Relaxed structures: In4SiS4

In In4SiS4, every In atom was replaced by Al, Sc, Ga or Bi. Each began in the structure of In4SiS4, and the atoms and the lattice relaxed within its symmetry.

In4SiS4 (Cc), relaxed in r2SCAN (VASP):
{"group": "Cc", "cell": {"a": 13.84, "b": 11.013, "c": 6.738, "beta": 114.66}, "sites": [["In", "4a", 0.2108, 0.4091, 0.0827], ["In", "4a", 0.3273, 0.1572, 0.3635], ["In", "4a", 0.4047, 0.1083, 0.9768], ["In", "4a", 0.4796, 0.4375, 0.4707], ["S", "4a", 0.0631, 0.2477, 0.7592], ["S", "4a", 0.067, 0.3885, 0.3165], ["S", "4a", 0.1453, 0.0796, 0.4098], ["S", "4a", 0.3084, 0.3017, 0.7249], ["Si", "4a", 0.1456, 0.2513, 0.5524]]}

Al4SiS4 (Cc), unstable to distortion according to a learned potential, relaxed in PBEsol (VASP):
{"group": "Cc", "cell": {"a": 11.935, "b": 10.547, "c": 6.417, "beta": 116.82}, "sites": [["Al", "4a", 0.258, 0.3554, 0.1727], ["Al", "4a", 0.3645, 0.0788, 0.5049], ["Al", "4a", 0.3694, 0.1571, 0.1178], ["Al", "4a", 0.3953, 0.4598, 0.6254], ["S", "4a", 0.0767, 0.2708, 0.7945], ["S", "4a", 0.1001, 0.401, 0.2924], ["S", "4a", 0.11, 0.0646, 0.3841], ["S", "4a", 0.3417, 0.2482, 0.7338], ["Si", "4a", 0.1362, 0.2469, 0.5307]]}

Sc4SiS4 (Cc), relaxed in PBEsol (VASP):
{"group": "Cc", "cell": {"a": 12.234, "b": 8.279, "c": 6.877, "beta": 103.42}, "sites": [["S", "4a", 0.0213, 0.4383, 0.7935], ["S", "4a", 0.2128, 0.0779, 0.7009], ["S", "4a", 0.2375, 0.4834, 0.0917], ["S", "4a", 0.4892, 0.3201, 0.6787], ["Sc", "4a", 0.0869, 0.3038, 0.5092], ["Sc", "4a", 0.1568, 0.2021, 0.0092], ["Sc", "4a", 0.3655, 0.0637, 0.4933], ["Sc", "4a", 0.3896, 0.4934, 0.9022], ["Si", "4a", 0.3885, 0.2478, 0.1646]]}

Bi4SiS4 (Cc), unstable to distortion according to a learned potential, relaxed in PBEsol (VASP):
{"group": "Cc", "cell": {"a": 13.9, "b": 11.277, "c": 6.281, "beta": 102.86}, "sites": [["Bi", "4a", 0.203, 0.4033, 0.8121], ["Bi", "4a", 0.376, 0.2166, 0.8341], ["Bi", "4a", 0.3813, 0.1199, 0.3704], ["Bi", "4a", 0.4749, 0.4615, 0.8442], ["S", "4a", 0.0605, 0.2572, 0.9269], ["S", "4a", 0.0639, 0.4057, 0.416], ["S", "4a", 0.1686, 0.1153, 0.4224], ["S", "4a", 0.2836, 0.3603, 0.2605], ["Si", "4a", 0.14, 0.2799, 0.2606]]}

Sc4SiS4 (Cc), held on the lattice of In4SiS4, relaxed in r2SCAN (VASP):
{"group": "Cc", "cell": {"a": 13.84, "b": 11.01, "c": 6.727, "beta": 114.69}, "sites": [["S", "4a", 0.0362, 0.3108, 0.8396], ["S", "4a", 0.093, 0.0944, 0.2008], ["S", "4a", 0.3784, 0.4481, 0.8659], ["S", "4a", 0.3922, 0.0803, 0.6969], ["Sc", "4a", 0.011, 0.084, 0.7893], ["Sc", "4a", 0.2296, 0.4065, 0.0253], ["Sc", "4a", 0.3708, 0.1304, 0.0373], ["Sc", "4a", 0.4104, 0.2893, 0.5703], ["Si", "4a", 0.2303, 0.3472, 0.6311]]}

Sc4SiS4 (Cc), held on the lattice of In4SiS4, relaxed in PBEsol (VASP):
{"group": "Cc", "cell": {"a": 13.687, "b": 10.845, "c": 6.563, "beta": 115.67}, "sites": [["S", "4a", 0.0343, 0.3135, 0.8383], ["S", "4a", 0.0995, 0.0969, 0.2165], ["S", "4a", 0.3784, 0.4493, 0.871], ["S", "4a", 0.39, 0.0793, 0.6772], ["Sc", "4a", 0.0148, 0.0851, 0.7939], ["Sc", "4a", 0.2283, 0.4138, 0.0326], ["Sc", "4a", 0.3646, 0.1356, 0.0145], ["Sc", "4a", 0.4138, 0.2934, 0.5766], ["Si", "4a", 0.2284, 0.3372, 0.636]]}
